Relaxed crystal structures

IrPSe (P21/c), no spin, relaxed in r2SCAN:
{"group": "P2_1/c", "cell": {"a": 5.836, "b": 5.825, "c": 5.837, "beta": 89.85}, "sites": [["Ir", "2a", 0, 0, 0], ["Ir", "2d", 0.5, 0, 0.5], ["P", "4e", 0.3933, 0.3881, 0.3891], ["Se", "4e", 0.1257, 0.6188, 0.8801]]}

PtGeSe (Pca21), relaxed in r2SCAN:
{"group": "Pca2_1", "cell": {"a": 6.053, "b": 6.11, "c": 6.025}, "sites": [["Pt", "4a", 0.0094, 0.2396, 0.997], ["Ge", "4a", 0.6177, 0.8747, 0.6181], ["Se", "4a", 0.3834, 0.6369, 0.3855]]}

OsSiSe (P21/c), relaxed in r2SCAN:
{"group": "P2_1/c", "cell": {"a": 6.165, "b": 6.196, "c": 6.133, "beta": 121.41}, "sites": [["Os", "4e", 0.2511, 0.002, 0.2405], ["Si", "4e", 0.3461, 0.3447, 0.1501], ["Se", "4e", 0.1645, 0.614, 0.3172]]}

OsSiSe (Pmn21), no spin, relaxed in r2SCAN:
{"group": "Pmn2_1", "cell": {"a": 3.004, "b": 5.409, "c": 6.164}, "sites": [["Os", "2a", 0, 0.7528, 0.005], ["Si", "2a", 0, 0.9323, 0.3512], ["Se", "2a", 0, 0.5839, 0.6176]]}

IrPSe (Pmn21), relaxed in r2SCAN:
{"group": "Pmn2_1", "cell": {"a": 3.687, "b": 4.769, "c": 5.823}, "sites": [["Ir", "2a", 0, 0.7756, 0.005], ["P", "2a", 0, 0.958, 0.3775], ["Se", "2a", 0, 0.5574, 0.6162]]}

RePSe (P21/c), relaxed in r2SCAN:
{"group": "P2_1/c", "cell": {"a": 6.126, "b": 6.102, "c": 6.103, "beta": 118.74}, "sites": [["Re", "4e", 0.2588, 0.0056, 0.249], ["P", "4e", 0.3486, 0.3496, 0.1494], ["Se", "4e", 0.1656, 0.6187, 0.323]]}
